Relaxed structures from a DFT study of an O vacancy near the interface of amorphous Al2O3 on amorphous InGa3Zn2O8

They can include metastable forms and reference structures, such as a clean host or a free molecule. Learned potentials proposed many of the starting structures, and made any amorphous part.

A reaction's end (Al52Ga30H2In10O157Zn20, charge +2), relaxed in r2SCAN:
271
Lattice="11 0 0 0 11 0 0 0 25.3497" pbc="T T T"
O 0.343 10.032 0.139
Ga 8.4 3.901 0.201
In 2.506 3.912 0.383
Zn 7.032 0.243 0.466
Ga 9.508 9.486 0.484
Zn 3.607 0.699 0.688
O 6.161 7.177 0.77
Ga 5.587 5.235 1.007
O 3.746 5.544 1.04
Ga 3.152 7.31 1.123
O 5.777 3.221 1.223
O 8.932 5.527 1.185
In 10.933 6.183 1.328
O 1.334 7.793 1.27
H 6.694 7.503 1.538
O 9.012 2.862 1.588
Zn 10.953 2.889 1.636
O 0.317 0.981 1.71
O 2.978 2.318 1.673
O 3.249 10.085 1.679
Zn 1.361 9.954 1.872
O 9.014 10.38 2.061
O 6.221 0.343 2.207
O 0.776 4.462 2.341
Ga 6.047 2.111 2.631
H 9.771 7.638 2.672
O 3.908 7.77 2.764
O 5.971 5.587 2.859
Zn 8.115 6.128 2.885
O 7.276 7.91 3.018
Ga 10.219 0.337 3.128
Zn 8.828 3.513 3.359
Ga 3.805 9.802 3.409
In 7.308 9.97 3.386
Ga 2.83 2.009 3.462
Ga 5.581 7.409 3.551
O 0.331 9.804 3.573
O 0.935 6.689 3.85
O 7.289 2.414 3.935
O 4.646 2.532 3.871
Zn 4.786 4.572 3.962
Ga 10.661 8.021 3.959
O 2.862 0.306 4.08
Ga 1.251 4.768 4.098
O 9.966 1.841 4.242
O 5.427 9.483 4.247
O 8.734 5.108 4.375
Zn 2.745 7.098 4.415
O 1.733 2.901 4.587
O 3.085 5.18 4.662
O 8.672 10.637 4.838
O 2.936 8.897 5.03
Zn 1.572 10.339 5.104
Ga 8.264 1.454 5.223
O 5.092 7.153 5.3
Ga 5.459 2.388 5.587
O 5.905 4.2 5.65
O 10.033 7.975 5.653
O 0.486 4.657 5.825
Zn 10.684 2.851 5.89
O 6.598 1.024 6.045
Ga 4.548 8.8 6.058
In 7.811 4.9 6.285
O 8.733 2.784 6.509
Zn 4.787 5.73 6.504
In 2.395 3.821 6.563
Zn 10.741 6.298 6.613
O 4.021 2.412 6.745
In 9.107 9.548 6.68
O 0.513 10.294 6.651
O 4.519 10.421 6.976
O 7.073 9.118 7.17
O 0.943 2.408 7.449
O 1.343 7.069 7.415
Ga 6.299 10.764 7.442
O 9.201 5.687 7.515
O 6.312 5.946 7.7
Ga 0.833 8.746 7.74
Zn 1.501 0.53 7.797
O 3.536 5.069 7.766
O 4.191 8.043 7.865
O 8.826 0.214 8.064
Ga 4.45 1.941 8.465
In 8.072 2.189 8.523
O 10.109 8.859 8.483
O 6.142 1.202 8.666
Zn 2.852 6.688 8.7
Ga 3.848 9.806 8.714
In 6.192 7.802 8.789
O 1.992 9.606 8.836
O 3.181 0.745 8.931
Ga 5.553 4.814 9.072
Ga 0.4 2.72 9.234
O 7.201 3.976 9.173
Zn 8.841 5.11 9.307
O 9.684 3.203 9.535
O 5.555 9.757 9.546
O 0.259 0.856 9.711
O 4.541 3.308 9.684
O 1.649 3.952 9.803
Ga 9.611 10.891 9.761
Ga 9.524 7.906 9.941
O 4.908 6.293 10
O 7.801 7.314 9.99
Zn 1.918 0.079 10.401
O 10.11 6.236 10.371
O 8.236 0.987 10.545
Zn 6.326 0.259 10.566
O 2.126 6.961 10.592
Ga 3.107 3.363 10.832
O 9.828 9.473 10.999
In 0.805 5.416 11.165
O 3.047 9.808 11.264
O 2.466 1.778 11.535
In 9.155 2.577 11.667
Zn 7.878 6.315 11.759
Ga 4.477 6.376 11.796
Ga 2.23 8.311 11.884
O 5.337 1.04 12.04
O 0.018 3.527 11.977
O 3.532 4.698 12.048
O 8.262 4.469 12.157
O 6.119 6.907 12.433
Zn 3.704 0.168 12.512
O 10.316 1.097 12.844
Ga 1.096 1.586 12.82
Ga 9.889 9.119 12.856
O 3.521 7.493 12.971
O 8.545 7.843 12.975
O 0.675 8.35 12.991
O 0.651 5.656 13.278
Ga 6.198 1.886 13.392
O 1.991 0.074 13.476
Ga 6.786 8.256 13.547
O 8.046 2.13 13.619
O 6.004 3.698 13.649
Al 0.075 4.069 13.688
Al 7.847 4.098 13.839
Zn 4.123 4.152 13.772
O 6.604 10.053 13.763
O 1.305 2.874 14.089
Al 0.744 7.073 14.266
O 9.751 10.037 14.445
Ga 9.476 0.956 14.599
O 9.577 4.048 14.611
O 7.532 5.609 14.808
Al 3.779 7.519 14.816
O 4.245 5.725 15.012
O 5.541 1.38 15.1
O 5.814 7.633 15.093
O 3.411 9.328 15.065
Al 2.036 10.486 15.118
O 2.131 6.81 15.263
O 10.383 7.292 15.328
Al 6.515 10.868 15.296
O 3.326 3.45 15.505
Al 5.913 5.807 15.63
Al 8.827 6.5 15.723
O 8.104 0.393 15.908
O 10.581 1.92 15.92
Al 1.49 2.527 15.854
Al 2.597 5.154 15.885
Al 10.002 9.001 15.946
O 2.329 0.964 16.027
O 0.736 9.656 16.039
O 8.319 8.22 16.087
Al 4.838 2.718 16.152
O 0.896 4.303 16.157
Al 9.902 3.601 16.412
O 5.875 4.14 16.481
O 5.797 9.838 16.509
Al 6.641 8.237 16.722
Al 4.127 9.4 16.698
O 8.183 2.899 16.95
O 9.074 5.213 16.953
O 4.133 7.69 16.992
O 6.746 6.391 17.198
Al 7.401 4.444 17.361
Al 8.076 1.24 17.467
O 4.395 1.957 17.641
O 2.737 5.35 17.626
O 2.986 10.209 17.655
O 1.64 2.538 17.806
Al 1.228 9.626 17.769
Al 2.772 1.035 17.899
O 10.291 9.117 18.11
Al 1.29 4.366 18.223
Al 2.999 7.019 18.155
O 6.639 0.66 18.33
O 10.393 3.481 18.261
O 1.513 7.969 18.269
O 6.958 8.58 18.447
O 9.457 0.826 18.496
O 0.994 0.204 18.597
Al 0.027 1.816 18.551
O 0.234 5.735 18.671
Al 7.362 6.883 18.922
Al 9.569 5.074 19
Al 10.861 7.45 18.98
O 7.609 4.78 19.099
O 9.099 6.883 19.112
Al 5.218 1.587 19.184
Al 6.49 10.106 19.342
Al 9.558 10.251 19.337
O 3.494 0.954 19.657
O 4.872 9.362 19.713
O 3.635 6.841 19.775
O 2.048 4.25 20.005
O 6.01 2.95 20.13
O 6.127 6.501 20.147
O 8.053 10.07 20.231
O 0.573 1.9 20.274
Al 1.093 0.154 20.472
Al 6.258 4.738 20.492
O 5.804 0.488 20.613
O 2.222 9.746 20.621
O 0.268 7.509 20.717
Al 5.035 7.859 20.701
Al 3.886 10.506 20.655
O 9.818 4.779 20.788
Al 3.076 5.508 20.758
O 10.544 10.331 20.77
Al 1.458 3.063 21.184
Al 6.621 1.836 21.448
O 4.515 4.712 21.467
Al 0.218 5.811 21.546
Al 1.833 8.14 21.534
O 6.341 8.596 21.781
O 8.324 2.269 21.936
O 1.966 6.264 21.877
O 3.692 8.165 21.946
Al 7.73 9.574 21.893
O 7.264 4.82 22.026
Al 8.875 4.01 22.076
O 2.827 2.455 22.183
O 1.104 0.396 22.297
O 0.62 4.019 22.36
O 3.993 10.956 22.466
Al 4.229 3.411 22.636
Al 10.747 10.184 22.571
O 9.237 9.078 22.722
O 5.707 2.455 22.839
O 7.187 0.088 22.868
Al 2.582 0.878 23.01
O 10.346 6.08 23.064
O 0.895 8.803 23.059
Al 6.737 5.74 23.436
Al 8.482 1.322 23.469
Al 9.498 7.494 23.529
Al 5.443 10.828 23.473
Al 4.203 7.989 23.575
O 5.337 6.691 23.77
O 10.005 0.498 23.887
O 9.3 3.86 23.867
O 7.839 7.051 23.863
Al 0.056 4.32 23.974
O 5.322 9.239 24.228
O 4.122 3.532 24.399
O 2.201 0.753 24.686
O 2.885 8 24.74
Al 6.645 8.123 24.67
O 7.572 1.979 24.843
Al 5.782 2.68 24.751
O 6.704 4.578 24.832
Al 1.085 8.435 24.816
O 5.235 0.886 24.916
O 0.522 2.784 25.022
Al 0.466 0.923 25.133
O 1.028 5.313 25.08
O 10.239 7.862 25.124
O 7.738 9.466 25.293

A reaction's end (Al52Ga30H2In10O157Zn20, charge +2), relaxed in r2SCAN:
271
Lattice="11 0 0 0 11 0 0 0 25.3497" pbc="T T T"
O 7.741 9.443 0.071
O 0.438 10.061 0.19
In 2.402 3.826 0.383
Zn 6.915 0.146 0.47
Ga 9.567 9.577 0.509
Zn 3.561 0.694 0.677
O 5.667 7.109 0.768
Ga 5.492 5.125 0.901
Ga 3.473 7.313 0.943
O 5.733 3.078 1.098
O 3.65 5.424 1.089
H 8.918 6.742 1.078
O 1.528 7.848 1.212
O 8.888 3.515 1.543
In 0.335 6.199 1.565
O 0.188 1.093 1.682
O 2.983 2.286 1.68
O 3.346 10.079 1.651
Zn 10.713 2.95 1.757
O 9.271 6.195 1.789
Zn 1.474 9.794 1.886
O 9.079 10.392 2.116
O 6.198 0.327 2.216
O 0.879 4.346 2.42
Ga 6.018 2.093 2.603
O 6.083 5.337 2.729
O 3.985 7.784 2.688
O 7.267 8.057 2.959
Zn 8.067 4.252 3.132
Ga 5.7 7.187 3.127
Ga 10.309 0.327 3.178
H 9.643 8.225 3.334
Ga 3.922 9.846 3.377
Ga 2.865 2.041 3.47
In 7.321 10.043 3.461
Zn 8.65 6.917 3.583
O 0.525 9.889 3.616
O 7.393 2.515 3.732
O 0.949 6.716 3.725
O 4.684 2.562 3.864
O 2.974 0.344 4.049
Zn 4.817 4.594 3.974
O 10.124 1.836 4.25
Ga 1.343 4.719 4.161
Zn 2.884 7.107 4.225
Ga 10.947 8.185 4.248
O 5.457 9.751 4.372
O 3.125 5.226 4.65
O 8.593 5.361 4.572
O 1.845 2.898 4.693
O 8.75 10.711 4.847
O 2.97 8.887 4.945
O 5.188 7.166 4.992
Ga 8.376 1.63 5.062
Zn 1.768 10.465 5.178
Ga 5.449 2.439 5.603
O 5.926 4.221 5.644
O 6.689 1.136 5.917
Zn 10.754 2.857 5.88
O 0.576 4.692 5.867
Ga 4.651 8.807 5.89
O 10.473 8.116 5.995
Zn 4.838 5.919 6.369
O 8.8 2.855 6.454
In 7.798 4.913 6.487
In 2.461 3.824 6.662
In 9.23 9.696 6.718
O 0.668 10.39 6.683
O 4.049 2.381 6.787
Zn 10.872 6.218 6.86
O 4.557 10.435 6.905
O 7.2 9.221 7.162
Ga 6.332 10.83 7.217
O 0.965 2.47 7.504
O 9.255 5.761 7.623
O 6.333 6.096 7.601
O 1.435 7.028 7.63
O 3.737 5.082 7.723
O 4.308 8.037 7.678
Ga 0.878 8.746 7.699
Zn 1.576 0.615 7.833
O 9.021 0.327 8.039
Ga 4.53 1.903 8.499
In 8.114 2.181 8.457
O 6.206 1.124 8.594
O 10.193 8.993 8.579
Ga 3.914 9.78 8.602
Zn 3.026 6.741 8.739
O 7.162 4.013 8.776
In 6.272 7.851 8.767
O 2.091 9.525 8.841
O 3.238 0.719 8.936
Ga 5.459 4.846 8.873
Ga 0.394 2.743 9.297
Zn 8.87 5.132 9.388
O 9.654 3.221 9.546
O 5.514 9.671 9.599
O 4.596 3.294 9.687
O 0.314 0.874 9.763
O 1.7 3.953 9.793
Ga 9.684 10.866 9.755
O 4.891 6.312 9.898
O 7.88 7.235 9.951
Ga 9.593 7.901 9.954
Zn 1.969 0.016 10.375
O 10.253 6.264 10.371
Zn 6.353 0.191 10.528
O 8.252 0.95 10.507
O 2.356 6.936 10.733
Ga 3.149 3.318 10.825
O 9.796 9.461 11.043
In 0.92 5.419 11.188
O 3.042 9.803 11.339
O 2.484 1.758 11.545
In 9.144 2.535 11.657
Ga 4.307 6.435 11.687
Zn 7.765 6.314 11.754
O 0.01 3.517 11.929
O 5.342 1.026 11.982
O 3.487 4.691 12.022
Ga 2.22 8.351 12
O 8.209 4.453 12.084
O 5.997 6.947 12.329
Zn 3.709 0.178 12.531
O 10.297 1.089 12.842
Ga 1.087 1.553 12.804
Ga 9.819 9.07 12.872
O 8.45 7.815 12.977
O 0.623 8.317 13.017
O 3.482 7.487 13.058
O 0.665 5.62 13.29
Ga 6.165 1.871 13.355
O 1.971 0.057 13.489
Ga 6.67 8.242 13.497
O 8.013 2.116 13.583
O 5.971 3.684 13.614
Al 0.043 4.038 13.647
Zn 4.104 4.178 13.746
O 6.521 10.037 13.737
Al 7.811 4.085 13.786
O 1.257 2.843 14.077
Al 0.714 7.035 14.285
O 9.698 10.016 14.438
Ga 9.436 0.937 14.584
O 9.539 4.029 14.563
O 7.485 5.591 14.758
Al 3.736 7.499 14.874
O 4.198 5.697 15.034
O 5.488 1.363 15.061
O 5.77 7.604 15.077
O 3.356 9.315 15.095
Al 1.986 10.466 15.129
O 2.079 6.782 15.312
O 10.329 7.27 15.306
Al 6.453 10.847 15.272
O 3.278 3.423 15.48
Al 5.877 5.772 15.606
Al 8.77 6.481 15.692
Al 1.434 2.499 15.842
O 8.045 0.373 15.88
O 10.53 1.897 15.904
Al 2.552 5.11 15.88
Al 9.952 8.978 15.932
O 2.274 0.944 16.035
O 0.673 9.644 16.047
Al 4.786 2.691 16.126
O 8.277 8.201 16.082
O 0.841 4.267 16.154
Al 9.859 3.582 16.382
O 5.84 4.103 16.454
O 5.746 9.816 16.494
Al 6.596 8.214 16.694
Al 4.075 9.391 16.723
O 8.146 2.865 16.921
O 9.022 5.186 16.911
O 4.079 7.669 16.977
O 6.712 6.357 17.163
Al 7.365 4.404 17.334
Al 8.026 1.209 17.445
O 4.347 1.925 17.617
O 2.686 5.306 17.622
O 2.918 10.192 17.666
O 1.58 2.512 17.811
Al 1.163 9.61 17.78
Al 2.716 1.019 17.898
Al 2.923 6.986 18.117
O 10.238 9.092 18.126
O 10.335 3.46 18.25
Al 1.219 4.342 18.206
O 6.592 0.622 18.313
O 1.453 7.948 18.258
O 6.901 8.541 18.423
O 9.396 0.803 18.493
O 0.921 0.188 18.613
Al 10.965 1.799 18.555
O 0.167 5.723 18.623
Al 7.311 6.845 18.886
Al 9.522 5.048 18.991
Al 10.803 7.425 18.977
O 7.578 4.733 19.073
O 9.041 6.85 19.119
Al 5.168 1.54 19.155
Al 6.438 10.066 19.319
Al 9.504 10.229 19.337
O 3.453 0.924 19.644
O 4.806 9.338 19.649
O 3.556 6.815 19.738
O 1.935 4.244 19.996
O 5.982 2.9 20.087
O 6.043 6.438 20.06
O 7.997 10.017 20.216
O 0.486 1.888 20.293
Al 6.187 4.695 20.446
Al 1.012 0.144 20.486
O 5.753 0.437 20.602
Al 4.965 7.807 20.606
O 2.139 9.734 20.6
Al 3.815 10.452 20.629
Al 3.003 5.48 20.719
O 0.22 7.477 20.715
O 9.797 4.739 20.786
O 10.466 10.313 20.791
Al 1.373 3.064 21.191
O 4.436 4.62 21.343
Al 6.543 1.802 21.409
Al 1.796 8.122 21.516
Al 0.17 5.806 21.585
O 6.286 8.486 21.688
O 8.254 2.176 21.915
O 1.935 6.257 21.875
O 3.659 8.191 21.864
Al 7.673 9.451 21.854
Al 8.805 3.935 22.003
O 7.225 4.795 21.977
O 2.766 2.423 22.134
O 1.04 0.365 22.315
O 0.603 4.043 22.401
O 3.936 10.899 22.456
Al 4.155 3.403 22.59
Al 10.703 10.116 22.578
O 9.169 8.991 22.71
O 5.641 2.43 22.806
O 7.131 10.948 22.855
Al 2.535 0.862 22.987
O 10.272 6.085 23.106
O 0.875 8.781 23.053
Al 8.424 1.135 23.386
Al 6.676 5.726 23.388
Al 4.246 7.832 23.442
Al 5.392 10.658 23.423
O 5.109 6.355 23.494
Al 9.408 7.477 23.623
O 9.243 3.829 23.77
O 9.937 0.37 23.923
Al 10.978 4.348 24.001
O 7.727 7.017 24.07
O 5.375 9.059 24.169
O 4.018 3.439 24.366
O 2.931 7.951 24.615
O 2.178 0.854 24.675
Al 5.61 2.542 24.678
O 7.543 1.846 24.779
O 6.663 4.539 24.77
Al 1.133 8.425 24.797
O 5.197 0.746 24.854
Al 6.623 8.111 25.009
O 0.397 2.81 25.052
O 0.97 5.31 25.124
O 10.23 7.94 25.144
Al 0.457 0.957 25.193
Ga 8.197 3.556 25.265

A reaction's end (Al52Ga30H2In10O157Zn20, charge +2), relaxed in r2SCAN:
271
Lattice="11 0 0 0 11 0 0 0 25.3497" pbc="T T T"
O 7.736 9.514 0.089
Ga 8.393 3.96 0.189
O 0.443 10.032 0.152
In 2.511 3.874 0.347
Ga 9.565 9.612 0.417
Zn 7.021 0.306 0.468
Zn 3.618 0.703 0.666
O 5.638 7.217 0.74
Ga 5.526 5.255 0.935
Ga 3.455 7.325 0.969
O 3.676 5.456 1.119
O 5.761 3.187 1.178
O 9.03 5.581 1.171
O 1.452 7.77 1.199
In 0.064 6.172 1.311
O 8.97 2.904 1.575
Zn 10.908 2.9 1.587
O 0.349 1.019 1.701
O 2.978 2.299 1.652
O 3.3 10.09 1.651
Zn 1.438 9.759 1.855
O 9.111 10.398 2.085
O 6.248 0.347 2.22
O 0.783 4.424 2.337
Ga 6.069 2.126 2.607
H 9.926 7.968 2.594
O 3.93 7.784 2.728
O 6.021 5.558 2.784
Zn 8.04 6.003 2.805
H 9.192 7.956 2.854
Ga 10.31 0.37 3.113
O 7.448 7.893 3.095
Ga 2.864 2.014 3.435
Zn 8.853 3.489 3.379
Ga 5.674 7.42 3.354
Ga 3.865 9.8 3.365
In 7.368 9.973 3.359
O 0.445 9.837 3.602
O 0.879 6.712 3.707
O 4.665 2.567 3.837
O 7.301 2.401 3.934
Zn 4.8 4.604 3.913
O 2.989 0.323 4.084
Ga 1.261 4.714 4.079
O 9.985 1.836 4.247
Zn 2.813 7.061 4.218
O 5.478 9.467 4.196
Ga 10.986 8.166 4.275
O 8.735 5.1 4.36
O 1.76 2.867 4.592
O 3.065 5.177 4.6
O 8.689 10.613 4.877
O 2.925 8.853 4.958
O 5.116 7.116 5.139
Ga 8.272 1.43 5.217
Zn 1.753 10.446 5.182
Ga 5.466 2.398 5.549
O 5.895 4.208 5.616
O 0.51 4.658 5.802
O 10.06 7.956 5.758
Zn 10.658 2.869 5.918
O 6.588 1.022 6.025
Ga 4.568 8.733 5.959
In 7.793 4.9 6.26
Zn 4.792 5.782 6.432
O 8.723 2.766 6.499
In 2.415 3.792 6.551
O 0.594 10.26 6.641
O 4.032 2.385 6.72
Zn 10.759 6.22 6.733
In 9.081 9.556 6.724
O 4.483 10.366 6.889
O 7.06 9.118 7.175
O 1.355 7.03 7.443
Ga 6.241 10.748 7.376
O 0.923 2.428 7.456
O 9.188 5.621 7.525
O 6.306 5.963 7.648
O 3.6 5.044 7.731
Zn 1.44 0.543 7.824
O 4.196 7.995 7.77
Ga 0.841 8.713 7.762
O 8.878 0.225 8.07
Ga 4.429 1.907 8.447
In 8.039 2.168 8.51
O 10.114 8.835 8.481
O 6.114 1.147 8.642
Ga 3.825 9.755 8.628
Zn 2.887 6.66 8.71
In 6.175 7.782 8.776
O 3.157 0.694 8.872
O 2.001 9.518 8.891
Ga 5.471 4.795 8.975
O 7.134 3.958 9.087
Ga 0.369 2.727 9.251
Zn 8.773 5.098 9.327
O 9.641 3.183 9.536
O 5.495 9.711 9.52
O 0.269 0.844 9.697
O 4.504 3.272 9.661
O 1.635 3.951 9.791
Ga 9.603 10.9 9.787
O 4.859 6.274 9.949
Ga 9.513 7.888 9.942
O 7.796 7.267 9.959
O 10.117 6.219 10.334
Zn 1.945 0.051 10.395
Zn 6.276 0.22 10.544
O 8.198 0.969 10.537
O 2.158 6.929 10.616
Ga 3.085 3.337 10.825
O 9.8 9.459 10.993
In 0.795 5.407 11.168
O 3.036 9.792 11.307
O 2.438 1.753 11.514
In 9.127 2.56 11.665
Zn 7.821 6.303 11.755
Ga 4.411 6.371 11.755
Ga 2.207 8.301 11.901
O 5.306 1.018 12.022
O 10.993 3.515 11.96
O 3.509 4.676 12.031
O 8.225 4.457 12.127
O 6.061 6.922 12.377
Zn 3.694 0.134 12.552
O 10.29 1.074 12.819
Ga 1.073 1.556 12.807
O 8.494 7.834 12.948
Ga 9.853 9.096 12.852
O 3.486 7.466 12.983
O 0.636 8.323 12.98
O 0.63 5.634 13.275
Ga 6.171 1.866 13.374
O 1.964 0.058 13.483
Ga 6.732 8.245 13.524
O 8.018 2.11 13.596
O 5.98 3.68 13.624
Al 0.054 4.045 13.681
O 6.559 10.043 13.745
Zn 4.104 4.142 13.761
Al 7.819 4.085 13.816
O 1.284 2.847 14.069
Al 0.713 7.052 14.264
O 9.719 10.021 14.432
Ga 9.446 0.939 14.585
O 9.544 4.02 14.583
O 7.503 5.602 14.771
Al 3.75 7.502 14.827
O 4.216 5.705 15.007
O 5.51 1.364 15.082
O 5.784 7.615 15.074
O 3.381 9.315 15.063
Al 2.008 10.472 15.126
O 2.097 6.791 15.263
O 10.345 7.28 15.311
Al 6.482 10.85 15.285
O 3.299 3.43 15.489
Al 5.889 5.787 15.611
Al 8.787 6.489 15.71
Al 1.46 2.506 15.84
O 8.073 0.374 15.892
O 10.552 1.9 15.896
Al 2.564 5.128 15.869
Al 9.969 8.989 15.939
O 2.307 0.953 16.024
O 0.697 9.649 16.035
Al 4.809 2.699 16.143
O 0.859 4.278 16.123
O 8.287 8.212 16.072
Al 9.872 3.581 16.393
O 5.856 4.118 16.458
O 5.764 9.817 16.494
Al 6.614 8.22 16.709
Al 4.095 9.386 16.703
O 8.159 2.872 16.934
O 9.041 5.189 16.921
O 4.093 7.669 16.968
O 6.728 6.372 17.168
Al 7.379 4.416 17.347
Al 8.046 1.214 17.458
O 4.377 1.94 17.635
O 2.698 5.324 17.608
O 2.943 10.198 17.643
O 1.607 2.522 17.797
Al 1.189 9.619 17.768
Al 2.749 1.025 17.901
Al 2.95 6.997 18.125
O 10.258 9.106 18.103
O 10.364 3.466 18.247
Al 1.25 4.35 18.215
O 1.475 7.957 18.247
O 6.615 0.623 18.317
O 6.927 8.551 18.435
O 9.428 0.812 18.49
O 0.955 0.194 18.604
Al 10.996 1.804 18.552
O 0.193 5.726 18.632
Al 7.332 6.853 18.903
Al 9.54 5.058 18.997
Al 10.827 7.434 18.965
O 7.595 4.76 19.079
O 9.068 6.867 19.099
Al 5.207 1.555 19.177
Al 6.462 10.071 19.344
Al 9.53 10.237 19.333
O 3.481 0.934 19.649
O 4.821 9.349 19.646
O 3.579 6.823 19.745
O 1.986 4.242 19.985
O 6.039 2.905 20.107
O 6.069 6.452 20.085
O 8.032 10.047 20.223
O 0.533 1.891 20.28
Al 1.043 0.15 20.484
Al 6.222 4.705 20.479
O 5.79 0.449 20.609
Al 4.993 7.827 20.623
O 2.171 9.751 20.607
Al 3.852 10.466 20.64
Al 3.034 5.486 20.73
O 0.244 7.502 20.698
O 9.794 4.772 20.785
O 10.501 10.314 20.781
Al 1.418 3.066 21.178
O 4.467 4.621 21.349
Al 6.618 1.799 21.436
Al 1.819 8.13 21.509
Al 0.167 5.833 21.569
O 6.317 8.547 21.665
O 8.32 2.244 21.949
O 1.939 6.257 21.866
O 3.675 8.203 21.873
Al 7.695 9.518 21.877
O 7.247 4.833 22.021
Al 8.845 4.008 22.077
O 2.791 2.447 22.168
O 1.049 0.384 22.323
O 0.586 4.03 22.354
O 3.974 10.932 22.454
Al 4.214 3.401 22.602
Al 10.72 10.122 22.57
O 9.188 9.032 22.74
O 5.699 2.448 22.813
O 7.174 0.042 22.857
Al 2.563 0.864 22.982
O 0.894 8.785 23.04
O 10.241 6.1 23.064
Al 6.669 5.767 23.419
Al 5.43 10.757 23.449
Al 8.462 1.274 23.469
O 5.095 6.386 23.49
Al 4.261 7.884 23.463
Al 9.385 7.478 23.621
O 9.284 3.847 23.868
O 9.95 0.394 23.979
Al 0.038 4.266 23.973
O 7.691 7.102 24.022
O 5.39 9.133 24.143
O 4.117 3.494 24.373
O 2.942 7.992 24.643
O 2.231 0.781 24.666
Al 5.767 2.645 24.718
O 7.557 1.969 24.82
O 6.717 4.617 24.843
Al 1.145 8.411 24.779
O 5.238 0.83 24.884
O 0.503 2.752 24.999
O 1.03 5.273 25.034
Al 6.628 8.186 24.999
O 10.233 7.919 25.142
Al 0.516 0.901 25.155
